Relaxed point defects in W3Mo (Fm-3m)

Each is one defect in a periodic cell, named by the atoms that it adds and removes. Nearby atoms may have rearranged, and its site needn't be the most stable one. Unless it was free, the lattice is the bulk crystal's, which may come from another functional.

Y in place of one W atom (Mo16W47Y), relaxed in r2SCAN:
64
Lattice="-6.3288 6.3288 -6.3288 6.3288 6.3288 -6.3288 6.3288 -6.3288 -6.3288" pbc="T T T"
Mo 6.296 6.296 -15.79
W 7.913 4.74 -14.233
W 4.75 4.75 -14.243
W 4.74 7.913 -14.233
W 3.206 3.206 -12.699
Mo 6.341 3.166 -12.659
W 9.484 3.164 -12.658
Mo 3.166 6.341 -12.659
W 3.164 9.484 -12.658
Y 1.582 1.582 -11.075
W 4.769 1.582 -11.075
W 7.911 1.582 -11.075
W 11.053 1.582 -11.075
W 1.582 4.769 -11.075
W 4.753 4.753 -11.078
W 1.582 7.911 -11.075
W 1.582 11.053 -11.075
W 3.206 -0.042 -9.451
Mo 6.341 -0.002 -9.491
W 9.484 0 -9.493
W -0.042 3.206 -9.451
Mo 3.197 3.197 -9.461
W 6.338 3.164 -9.493
Mo 9.481 3.166 -9.491
Mo -0.002 6.341 -9.491
W 3.164 6.338 -9.493
Mo 6.327 6.327 -9.506
W 0 9.484 -9.493
Mo 3.166 9.481 -9.491
W 4.75 -1.586 -7.908
W 7.913 -1.576 -7.917
W 1.582 1.582 -7.888
W 4.753 1.58 -7.905
W 7.911 1.582 -7.911
W 4.743 4.743 -7.915
W 7.909 4.74 -7.917
W -1.586 4.75 -7.908
W 1.58 4.753 -7.905
W -1.576 7.913 -7.917
W 1.582 7.911 -7.911
W 4.74 7.909 -7.917
Mo 6.296 -3.132 -6.361
Mo -3.132 6.296 -6.361
W 6.287 6.287 -6.371
W 0 0 -6.32
Mo 3.166 -0.002 -6.316
W 6.329 0.009 -6.329
Mo -0.002 3.166 -6.316
W 3.164 3.164 -6.32
Mo 6.327 3.152 -6.331
W 0.009 6.329 -6.329
Mo 3.152 6.327 -6.331
W 1.582 -1.582 -4.747
W 4.74 -1.576 -4.744
W -1.582 1.582 -4.747
W 1.582 1.582 -4.747
W 4.747 1.582 -4.747
W -1.576 4.74 -4.744
W 1.582 4.747 -4.747
W 4.74 4.74 -4.749
W 3.164 0 -3.174
W 0 3.164 -3.174
Mo 3.166 3.166 -3.177
W 1.582 1.582 -1.605

Y in place of one Mo atom (Mo15W48Y), relaxed in r2SCAN:
64
Lattice="-6.3288 6.3288 -6.3288 6.3288 6.3288 -6.3288 6.3288 -6.3288 -6.3288" pbc="T T T"
W 4.751 4.75 -17.392
Mo 3.169 3.167 -15.82
W 6.333 3.166 -15.821
W 3.168 6.331 -15.821
Mo 6.324 6.322 -15.82
W 7.914 1.595 -14.237
W 4.751 4.75 -14.249
W 7.914 4.738 -14.237
W 1.597 7.912 -14.237
W 4.74 7.912 -14.237
W 0.004 0.002 -12.656
W 6.333 0.002 -12.656
W 3.168 3.166 -12.675
Mo 6.341 3.167 -12.665
W 0.004 6.331 -12.656
Mo 3.169 6.339 -12.665
Mo 9.497 0.01 -12.648
Mo 0.012 9.495 -12.648
W 7.914 -1.579 -11.064
W 1.546 1.544 -11.114
W 4.791 1.544 -11.114
W 7.925 1.583 -11.075
W 11.069 1.583 -11.075
W 1.546 4.789 -11.114
W 4.791 4.789 -11.115
W -1.577 7.912 -11.064
W 1.585 7.924 -11.075
W 1.585 11.067 -11.075
Mo 3.169 -3.162 -9.492
W 6.333 -3.162 -9.492
W 3.168 -0.017 -9.492
Mo 6.341 -0.007 -9.492
Mo -3.16 3.167 -9.492
W -0.015 3.166 -9.492
Y 3.169 3.167 -9.492
W 6.352 3.166 -9.492
W -3.161 6.331 -9.492
Mo -0.005 6.339 -9.492
W 3.168 6.35 -9.492
W 4.751 -4.734 -7.909
W 4.751 -1.591 -7.909
W 7.914 -1.579 -7.92
W 1.546 1.544 -7.869
W 4.791 1.544 -7.869
W -4.732 4.75 -7.909
W -1.589 4.75 -7.909
W 1.545 4.789 -7.869
W 4.791 4.79 -7.869
W -1.577 7.912 -7.92
W 3.168 -3.162 -6.327
Mo 6.324 -3.162 -6.336
W 0.004 0.002 -6.327
Mo 3.169 -0.007 -6.319
W -3.161 3.166 -6.327
Mo -0.005 3.167 -6.319
W 3.168 3.166 -6.308
Mo -3.16 6.322 -6.336
W 1.597 -1.579 -4.746
W 4.74 -1.579 -4.746
W -1.577 1.595 -4.746
W 1.585 1.583 -4.735
W -1.577 4.738 -4.746
Mo 0.012 0.011 -3.163
W 1.585 1.583 -1.591
